Relaxed crystal structures

K3Fe2O4 (Fddd), relaxed in r2SCAN:
{"group": "Fddd", "origin": 2, "cell": {"a": 5.944, "b": 11.301, "c": 16.78}, "sites": [["K", "8a", 0.125, 0.125, 0.125], ["K", "16g", 0.125, 0.125, 0.5156], ["Fe", "16g", 0.125, 0.125, 0.317], ["O", "16c", 0, 0, 0], ["O", "16f", 0.125, 0.4401, 0.125]]}

Fe5O6(OH)2 (Imm2), relaxed in r2SCAN:
{"group": "Imm2", "cell": {"a": 5.962, "b": 6.027, "c": 8.285}, "sites": [["Fe", "2a", 0, 0, 0], ["Fe", "4c", 0.2698, 0, 0.3741], ["Fe", "4d", 0, 0.2399, 0.6202], ["O", "4c", 0.2259, 0, 0.6064], ["O", "4c", 0.2672, 0, 0.1253], ["O", "4d", 0, 0.2257, 0.3723], ["O", "4d", 0, 0.2503, 0.8622], ["H", "4d", 0, 0.3393, 0.2899]]}

Fe5O6F2 (Imm2), relaxed in r2SCAN:
{"group": "Imm2", "cell": {"a": 5.961, "b": 5.951, "c": 8.365}, "sites": [["Fe", "2a", 0, 0, 0], ["Fe", "4c", 0.2713, 0, 0.3687], ["Fe", "4d", 0, 0.2375, 0.6182], ["O", "4c", 0.2223, 0, 0.5947], ["O", "4c", 0.2676, 0, 0.1237], ["F", "4d", 0, 0.2298, 0.3692], ["O", "4d", 0, 0.2476, 0.8572]]}

Fe5O5(OH)3 (Cm), relaxed in r2SCAN:
{"group": "Im", "cell": {"a": 5.831, "b": 6.13, "c": 8.478, "beta": 87.95}, "sites": [["Fe", "2a", 0, 0, 0], ["Fe", "2a", 0.2771, 0, 0.3668], ["Fe", "2a", 0.7295, 0, 0.3764], ["Fe", "4b", 0.9898, 0.247, 0.6272], ["O", "2a", 0.2418, 0, 0.6079], ["O", "2a", 0.7665, 0, 0.6135], ["O", "2a", 0.2606, 0, 0.1271], ["O", "2a", 0.7308, 0, 0.1325], ["O", "4b", 0.0081, 0.222, 0.383], ["O", "4b", 0.0023, 0.2466, 0.8685], ["H", "4b", 0.0474, 0.3383, 0.3104], ["H", "2a", 0.397, 0, 0.6445]]}

Fe3O3N (Ima2), relaxed in r2SCAN:
{"group": "Ima2", "cell": {"a": 5.903, "b": 8.363, "c": 5.898}, "sites": [["Fe", "4b", 0.25, 0.3817, 0.25], ["Fe", "4a", 0, 0, 0.2667], ["Fe", "4b", 0.25, 0.7436, 0.0068], ["N", "4b", 0.25, 0.5054, 0.9974], ["O", "4b", 0.25, 0.5084, 0.5187], ["O", "8c", 0.5114, 0.2452, 0.2551]]}

FeO(OH) (R3m), relaxed in r2SCAN:
{"group": "R3m", "cell": {"a": 6.03, "c": 13.846}, "sites": [["Fe", "3a", 0, 0, 0], ["Fe", "9b", 0.1618, 0.8382, 0.2204], ["O", "3a", 0, 0, 0.1381], ["O", "3a", 0, 0, 0.6348], ["O", "9b", 0.1545, 0.8455, 0.4767], ["O", "9b", 0.1713, 0.8287, 0.962], ["H", "3a", 0, 0, 0.7053], ["H", "9b", 0.1207, 0.8793, 0.4117]]}

FeO(OH) (P1), relaxed in r2SCAN:
{"group": "P1", "cell": {"a": 7.959, "b": 5.209, "c": 5.989, "alpha": 67.86, "beta": 69.45, "gamma": 108.9}, "sites": [["Fe", "1a", 0.861, 0.814, 0.348], ["Fe", "1a", 0.3845, 0.2073, 0.0105], ["Fe", "1a", 0.8296, 0.4432, -0.028], ["Fe", "1a", 0.204, 0.6239, -0.0054], ["Fe", "1a", 0.624, 0.8072, -0.0148], ["O", "1a", 0.9275, 0.2388, 0.2033], ["O", "1a", 0.3375, 0.4425, 0.1845], ["O", "1a", 0.7192, 0.6043, 0.2189], ["O", "1a", 0.1141, 0.8183, 0.2157], ["O", "1a", 0.5284, 0.0209, 0.1978], ["O", "1a", 0.1176, 0.8197, 0.7335], ["O", "1a", 0.4968, 1.0422, 0.7662], ["O", "1a", 0.8949, 0.2298, 0.7585], ["O", "1a", 0.3321, 0.4824, 0.7318], ["O", "1a", 0.7149, 0.6306, 0.7484], ["H", "1a", 0.4498, 0.8514, 0.4039], ["H", "1a", 0.5666, 0.2066, 0.5624], ["H", "1a", 0.1793, 1.035, 0.5679], ["H", "1a", 0.2218, 0.3556, 0.7165], ["H", "1a", -0.0294, 0.3833, 0.5536]]}
